Relaxed surfaces of SnS (P213)

Miller indices refer to the conventional cell with roughly a = 5.9 Å. A slab's termination, or an adsorbate's site, needn't be the most stable one. Unless it was free, the lattice is the bulk crystal's, which may come from another functional.

A (100) slab (12 S and 12 Sn atoms), relaxed in r2SCAN+rVV10 with the first 8 atoms held:
24
Lattice="5.966 0 0 0 5.966 0 0 0 30.0981" pbc="T T F"
S 0.452 5.515 13.106
Sn 2.989 0.006 13.552
Sn 0.006 2.977 13.563
S 3.435 3.435 14.009
S 2.531 0.452 16.089
Sn 2.977 2.989 16.546
Sn 5.96 5.96 16.535
S 5.515 2.531 16.992
Sn 2.246 5.45 7.578
S 5.586 5.188 7.711
Sn 5.298 2.698 7.963
S 2.637 2.873 8.077
S 2.298 5.872 10.151
Sn 5.623 5.688 10.493
Sn 2.565 2.532 10.634
S 5.391 2.642 10.721
S 0.575 5.625 19.377
Sn 3.401 5.515 19.464
Sn 0.343 2.705 19.605
S 3.668 2.889 19.948
S 3.329 5.856 22.021
Sn 0.668 5.681 22.135
S 0.38 2.205 22.387
Sn 3.72 2.467 22.52

A (310) slab (24 S and 24 Sn atoms), relaxed in r2SCAN+rVV10 with the first 16 atoms held:
48
Lattice="5.966 0 0 0 18.8663 0 0 0 24.6707" pbc="T T F"
Sn 0.006 5.653 10.917
Sn 5.96 15.097 10.913
S 2.531 15.664 11.206
S 0.452 12.549 11.293
S 3.435 5.374 11.491
S 5.515 2.259 11.578
Sn 2.977 2.826 11.871
Sn 2.989 12.27 11.867
Sn 5.96 9.437 12.8
Sn 0.006 18.859 12.803
S 2.531 10.004 13.093
S 0.452 6.889 13.179
S 3.435 18.581 13.378
S 5.515 15.465 13.465
Sn 2.989 6.61 13.754
Sn 2.977 16.033 13.757
Sn 5.445 16.859 7.262
Sn 0.557 7.514 7.383
S 2.87 16.991 7.65
S 3.13 7.571 7.83
S 0.615 5.006 7.943
S 5.188 14.278 8.074
Sn 3.083 4.902 8.352
Sn 2.717 14.581 8.59
Sn 5.878 11.716 8.905
Sn 5.9 1.911 9.018
S 2.474 2.189 9.335
S 3.451 11.125 9.549
S 5.92 18.043 9.51
S 0.056 8.102 9.893
Sn 2.613 18.179 9.993
Sn 3.404 8.51 10.175
Sn 0.421 3.753 14.495
Sn 5.596 12.95 14.677
S 3.039 4.162 14.778
S 0.468 1.138 15.122
S 2.937 13.086 15.161
S 5.457 10.074 15.336
Sn 2.917 10.352 15.652
Sn 2.895 0.547 15.765
Sn 5.7 16.548 16.081
Sn 0.1 7.361 16.319
S 2.205 16.851 16.597
S 3.598 7.257 16.728
S 0.147 4.692 16.84
S 5.853 14.139 17.02
Sn 3.54 4.749 17.288
Sn 2.462 14.27 17.409

A (210) slab (16 S and 16 Sn atoms), relaxed in r2SCAN+rVV10 with the first 12 atoms held:
32
Lattice="5.966 0 0 0 13.3405 0 0 0 24.9574" pbc="T T F"
S 5.515 3.396 10.943
Sn 5.96 10.675 11.137
Sn 2.977 4 11.152
S 2.531 11.278 11.347
S 0.452 8.206 11.873
Sn 0.006 1.327 12.476
Sn 2.989 8.012 12.481
S 3.435 1.132 13.084
S 5.515 11.401 13.611
Sn 5.96 5.339 13.805
Sn 2.977 12.004 13.82
S 2.531 5.942 14.015
Sn 5.477 11.898 7.277
S 2.928 12.153 7.633
S 5.148 9.451 8.45
Sn 0 2.682 8.494
S 2.521 3.002 8.79
Sn 2.69 9.901 8.909
S 0.01 0.097 9.308
Sn 5.831 7.044 9.629
Sn 2.693 0.338 9.788
S 3.399 6.547 10.349
S 0.416 2.791 14.608
Sn 5.676 9.001 15.169
Sn 2.847 2.294 15.328
S 2.993 9.242 15.65
Sn 5.673 12.778 16.048
S 5.504 6.336 16.168
Sn 2.983 6.656 16.464
S 2.165 13.228 16.507
S 5.911 10.526 17.324
Sn 2.494 10.78 17.681

A (201) slab (16 S and 16 Sn atoms), relaxed in r2SCAN+rVV10 with the first 12 atoms held:
32
Lattice="5.966 0 0 0 13.3405 0 0 0 25.1518" pbc="T T F"
Sn 0.006 11.999 11.347
Sn 2.977 5.339 11.352
S 5.515 4.73 11.546
S 3.435 12.208 11.95
S 0.452 1.132 12.072
S 2.531 8.61 12.476
Sn 2.989 1.342 12.676
Sn 5.96 8.002 12.671
Sn 0.006 3.995 14.015
Sn 2.977 10.675 14.02
S 5.515 10.067 14.214
S 3.435 4.204 14.618
Sn 0.193 10.542 7.446
S 2.669 11.065 7.628
S 5.601 12.68 8.859
Sn 5.899 6.313 9.092
S 3.406 6.693 9.101
Sn 3.059 13.061 9.078
S 0.483 8.838 9.493
Sn 3.084 9.177 9.898
Sn 0.236 2.662 9.971
S 2.717 3.149 10.149
S 0.455 6.488 14.81
Sn 2.961 6.777 14.794
Sn 5.901 0.106 15.278
S 2.709 0.348 15.35
S 5.786 2.27 16.573
Sn 3.291 2.568 16.746
Sn 5.498 9.508 16.795
S 2.905 9.862 16.857
S 5.912 11.992 17.443
Sn 2.541 12.189 17.716
